Relaxed structures: R-3m RbHoS2(10-14) on P-3m1 SnS2(0001)

4 cells of RbHoS2(10-14) on 12 of SnS2(0001), with [12-3-1] along [5-4-10]; the film is strained by +0.0% and −2.7% in the plane and +0.8% along its normal. The learned potential PET-MAD placed the film on the substrate, for up to three pairs of terminations. DFT then relaxed up to 6 Å on each side of the interface, with the rest of the substrate held and the rest of the film rigid, and the same atoms of each slab alone.

The interface (28 Ho, 28 Rb, 152 S and 48 Sn atoms), relaxed in r2SCAN+rVV10:
256
Lattice="-1.832 9.5192 0 -14.6558 0 0 0 0 56" pbc="T T F"
S -12.822 1.06 6.758
S -9.158 1.06 6.758
S -5.494 1.06 6.758
S -1.83 1.06 6.758
S -14.654 4.234 6.758
S -10.99 4.234 6.758
S -7.326 4.234 6.758
S -3.662 4.234 6.758
S -12.822 7.407 6.758
S -9.158 7.407 6.758
S -5.494 7.407 6.758
S -1.83 7.407 6.758
Sn -14.654 0.003 8.223
Sn -10.99 0.003 8.223
Sn -7.326 0.003 8.223
Sn -3.662 0.003 8.223
Sn -12.822 3.176 8.223
Sn -9.158 3.176 8.223
Sn -5.494 3.176 8.223
Sn -1.83 3.176 8.223
Sn -14.654 6.349 8.223
Sn -10.99 6.349 8.223
Sn -7.326 6.349 8.223
Sn -3.662 6.349 8.223
S -14.656 2.118 9.686
S -10.992 2.118 9.686
S -7.328 2.118 9.686
S -3.664 2.118 9.686
S -12.824 5.292 9.686
S -9.16 5.292 9.686
S -5.496 5.292 9.686
S -1.832 5.292 9.686
S -14.656 8.465 9.686
S -10.992 8.465 9.686
S -7.328 8.465 9.686
S -3.664 8.465 9.686
S -12.824 1.058 12.683
S -9.16 1.058 12.683
S -5.496 1.058 12.683
S -1.832 1.058 12.683
S -14.656 4.231 12.683
S -10.992 4.231 12.683
S -7.328 4.231 12.683
S -3.664 4.231 12.683
S -12.824 7.404 12.683
S -9.16 7.404 12.683
S -5.496 7.404 12.683
S -1.832 7.404 12.683
Sn -10.992 0 14.147
Sn -7.328 0 14.147
Sn -3.664 0 14.147
Sn 0 0 14.147
Sn -12.824 3.173 14.147
Sn -9.16 3.173 14.147
Sn -5.496 3.173 14.147
Sn -1.832 3.173 14.147
Sn -14.656 6.346 14.147
Sn -10.992 6.346 14.147
Sn -7.328 6.346 14.147
Sn -3.664 6.346 14.147
S -14.656 2.115 15.61
S -10.992 2.115 15.61
S -7.328 2.115 15.61
S -3.664 2.115 15.61
S -12.824 5.288 15.61
S -9.16 5.288 15.61
S -5.496 5.288 15.61
S -1.832 5.288 15.61
S -14.656 8.461 15.61
S -10.992 8.461 15.61
S -7.328 8.461 15.61
S -3.664 8.461 15.61
S -12.824 1.058 18.611
S -9.16 1.058 18.611
S -5.496 1.058 18.611
S -1.832 1.058 18.611
S -14.656 4.231 18.611
S -10.992 4.231 18.611
S -7.328 4.231 18.611
S -3.664 4.231 18.611
S -12.824 7.404 18.611
S -9.16 7.404 18.611
S -5.496 7.404 18.611
S -1.832 7.404 18.611
Sn -10.992 0 20.075
Sn -7.328 0 20.075
Sn -3.664 0 20.075
Sn 0 0 20.075
Sn -12.824 3.173 20.075
Sn -9.16 3.173 20.075
Sn -5.496 3.173 20.075
Sn -1.832 3.173 20.075
Sn -14.656 6.346 20.075
Sn -10.992 6.346 20.075
Sn -7.328 6.346 20.075
Sn -3.664 6.346 20.075
S -14.656 2.115 21.539
S -10.992 2.115 21.539
S -7.328 2.115 21.539
S -3.664 2.115 21.539
S -12.824 5.288 21.539
S -9.16 5.288 21.539
S -5.496 5.288 21.539
S -1.832 5.288 21.539
S -14.656 8.461 21.539
S -10.992 8.461 21.539
S -7.328 8.461 21.539
S -3.664 8.461 21.539
S -9.196 1.029 24.482
S -12.834 1.071 24.518
S -10.997 4.237 24.506
S -7.29 4.203 24.509
S -12.859 7.38 24.534
S -9.145 7.381 24.488
S -5.459 1.057 24.557
S -1.851 1.081 24.625
S -14.678 4.226 24.595
S -3.654 4.219 24.637
S -5.448 7.417 24.574
S -1.841 7.373 24.602
Sn -9.156 3.157 25.928
Sn -9.172 9.5 25.94
Sn -14.63 0.004 26
Sn -12.817 3.178 25.992
Sn -10.99 6.347 25.971
Sn -7.316 6.333 25.952
Sn -12.829 9.502 25.982
Sn -5.515 3.147 26.057
Sn -1.829 3.179 26.113
Sn -14.643 6.341 26.075
Sn -3.659 6.335 26.084
Sn -5.51 9.511 26.072
S -10.993 2.125 27.438
S -7.387 2.064 27.433
S -9.144 5.255 27.424
S -10.973 8.435 27.438
S -14.621 2.106 27.505
S -12.776 5.297 27.492
S -5.534 5.289 27.488
S -7.367 8.424 27.464
S -14.632 8.511 27.489
S -3.646 8.468 27.503
S -3.701 2.102 27.578
S -1.788 5.283 27.581
Rb -13.211 1.147 30.484
Rb -10.015 3.559 30.484
Rb -6.841 5.943 30.535
S -10.143 0.193 30.634
S -3.734 4.94 30.615
S -15.178 7.308 30.645
S -6.923 2.599 30.715
Rb -3.604 8.274 30.793
Ho -4.303 2.358 31.042
Ho -1.109 4.735 31.047
Ho -7.526 0.011 31.093
S -1.602 2.039 31.097
S -13.065 4.416 31.107
S -9.866 6.827 31.094
Ho -12.556 7.122 31.077
S -6.661 9.192 31.108
S -4.292 2.342 33.678
S -1.099 4.723 33.675
S -12.545 7.101 33.689
S -9.344 9.482 33.702
Rb -10.566 0.895 33.821
Ho -1.595 2.017 33.84
Ho -13.047 4.384 33.839
Rb -4.159 5.626 33.829
Ho -9.838 6.768 33.841
Rb -15.591 8.023 33.842
Ho -6.637 9.161 33.848
Rb -7.349 3.269 33.857
S -13.588 1.737 34.074
S -10.38 4.122 34.07
S -7.174 6.506 34.07
S -3.968 8.877 34.086
S -1.67 2.101 36.589
S -13.12 4.481 36.589
S -9.914 6.861 36.589
S -6.708 9.241 36.589
Rb -7.907 0.618 36.838
Ho -13.635 1.805 36.837
Rb -4.701 2.998 36.838
Ho -10.429 4.184 36.837
Rb -1.495 5.377 36.838
Ho -7.223 6.564 36.837
Rb -12.945 7.757 36.838
Ho -4.017 8.944 36.837
S -10.941 1.511 37.085
S -7.735 3.891 37.085
S -4.529 6.271 37.085
S -15.979 8.651 37.085
S -13.696 1.836 39.587
S -10.49 4.216 39.587
S -7.284 6.596 39.587
S -4.078 8.976 39.587
Rb -5.278 0.353 39.835
Ho -11.005 1.54 39.834
Rb -2.072 2.733 39.835
Ho -7.799 3.92 39.834
Rb -13.521 5.112 39.835
Ho -4.593 6.3 39.834
Rb -10.315 7.492 39.835
Ho -16.043 8.679 39.834
S -8.311 1.247 40.082
S -5.105 3.626 40.082
S -1.899 6.006 40.082
S -13.349 8.386 40.082
S -11.067 1.572 42.584
S -7.861 3.951 42.584
S -4.655 6.331 42.584
S -16.105 8.711 42.584
Rb -2.648 0.088 42.833
Ho -8.376 1.275 42.832
Rb -14.098 2.468 42.833
Ho -5.17 3.655 42.832
Rb -10.892 4.848 42.833
Ho -1.964 6.035 42.832
Rb -7.686 7.228 42.833
Ho -13.414 8.415 42.832
S -5.682 0.982 43.08
S -2.476 3.361 43.08
S -13.926 5.741 43.08
S -10.72 8.121 43.08
S -8.413 1.335 45.625
S -5.207 3.715 45.625
S -2.001 6.095 45.625
S -13.451 8.474 45.625
Ho -5.741 1.05 45.858
Rb -11.425 2.177 45.877
Ho -2.535 3.43 45.858
Rb -8.219 4.557 45.877
Ho -13.985 5.81 45.858
Rb -5.013 6.936 45.877
Ho -10.779 8.189 45.858
Rb -1.807 9.316 45.877
S -3.024 0.704 45.982
S -14.474 3.084 45.982
S -11.268 5.463 45.982
S -8.062 7.843 45.982
Ho -2.993 0.646 48.628
S -5.708 0.996 48.626
Ho -14.443 3.026 48.628
S -2.502 3.376 48.626
Ho -11.237 5.405 48.628
S -13.952 5.756 48.626
Ho -8.031 7.785 48.628
S -10.746 8.136 48.626
S -0.379 0.452 49.097
S -11.829 2.832 49.097
S -8.623 5.212 49.097
S -5.417 7.592 49.097
Rb -8.749 1.891 49.174
Rb -5.543 4.27 49.174
Rb -2.337 6.65 49.174
Rb -13.787 9.03 49.174

The strained slab of R-3m RbHoS2(10-14) alone (28 Ho, 28 Rb and 56 S atoms), relaxed in r2SCAN+rVV10:
112
Lattice="-1.832 9.5192 0 -14.6558 0 0 0 0 32" pbc="T T F"
Rb -13.245 1.181 6.686
Rb -10.039 3.561 6.686
Rb -6.833 5.941 6.686
Rb -3.627 8.321 6.686
S -10.158 0.218 6.776
S -6.952 2.598 6.776
S -3.747 4.977 6.776
S -15.196 7.357 6.776
S -1.637 2.079 7.247
S -13.087 4.459 7.247
S -9.881 6.839 7.247
S -6.675 9.219 7.247
Ho -7.55 0.033 7.251
Ho -4.344 2.413 7.251
Ho -1.138 4.793 7.251
Ho -12.588 7.173 7.251
S -4.313 2.359 9.862
S -1.107 4.739 9.862
S -12.557 7.118 9.862
S -9.351 9.498 9.862
Rb -10.575 0.901 9.981
Ho -1.604 2.022 9.997
Rb -7.369 3.281 9.981
Ho -13.054 4.402 9.997
Rb -4.162 5.661 9.981
Ho -9.848 6.781 9.997
Rb -15.612 8.041 9.981
Ho -6.642 9.161 9.997
S -13.595 1.752 10.224
S -10.389 4.132 10.224
S -7.183 6.512 10.224
S -3.977 8.892 10.224
S -1.668 2.098 12.753
S -13.118 4.477 12.753
S -9.912 6.857 12.753
S -6.706 9.237 12.753
Rb -7.905 0.614 13.001
Ho -13.633 1.801 13
Rb -4.699 2.994 13.001
Ho -10.427 4.181 13
Rb -1.493 5.374 13.001
Ho -7.221 6.561 13
Rb -12.943 7.753 13.001
Ho -4.015 8.941 13
S -10.939 1.508 13.248
S -7.733 3.888 13.248
S -4.527 6.267 13.248
S -15.977 8.647 13.248
S -13.694 1.833 15.75
S -10.488 4.213 15.75
S -7.282 6.592 15.75
S -4.076 8.972 15.75
Rb -5.276 0.349 15.998
Ho -11.003 1.536 15.998
Rb -2.07 2.729 15.998
Ho -7.797 3.916 15.998
Rb -13.519 5.109 15.998
Ho -4.591 6.296 15.998
Rb -10.313 7.489 15.998
Ho -16.041 8.676 15.998
S -8.309 1.243 16.246
S -5.103 3.623 16.246
S -1.897 6.003 16.246
S -13.347 8.382 16.246
S -11.065 1.568 18.748
S -7.859 3.948 18.748
S -4.653 6.327 18.748
S -16.102 8.707 18.748
Rb -2.646 0.084 18.996
Ho -8.373 1.271 18.995
Rb -14.096 2.464 18.996
Ho -5.168 3.651 18.995
Rb -10.89 4.844 18.996
Ho -1.962 6.031 18.995
Rb -7.684 7.224 18.996
Ho -13.411 8.411 18.995
S -5.68 0.978 19.244
S -2.474 3.358 19.244
S -13.924 5.738 19.244
S -10.718 8.117 19.244
S -8.411 1.331 21.789
S -5.205 3.711 21.789
S -1.999 6.091 21.789
S -13.449 8.471 21.789
Ho -5.739 1.046 22.021
Rb -11.423 2.173 22.04
Ho -2.533 3.426 22.021
Rb -8.217 4.553 22.04
Ho -13.983 5.806 22.021
Rb -5.011 6.933 22.04
Ho -10.777 8.186 22.021
Rb -1.805 9.312 22.04
S -3.022 0.7 22.146
S -14.472 3.08 22.146
S -11.266 5.46 22.146
S -8.06 7.84 22.146
Ho -2.991 0.642 24.792
S -5.706 0.992 24.79
Ho -14.441 3.022 24.792
S -2.5 3.372 24.79
Ho -11.235 5.402 24.792
S -13.95 5.752 24.79
Ho -8.029 7.782 24.792
S -10.744 8.132 24.79
S -0.377 0.449 25.26
Rb -8.747 1.887 25.337
S -11.826 2.828 25.26
Rb -5.541 4.267 25.337
S -8.62 5.208 25.26
Rb -2.335 6.646 25.337
S -5.415 7.588 25.26
Rb -13.785 9.026 25.337
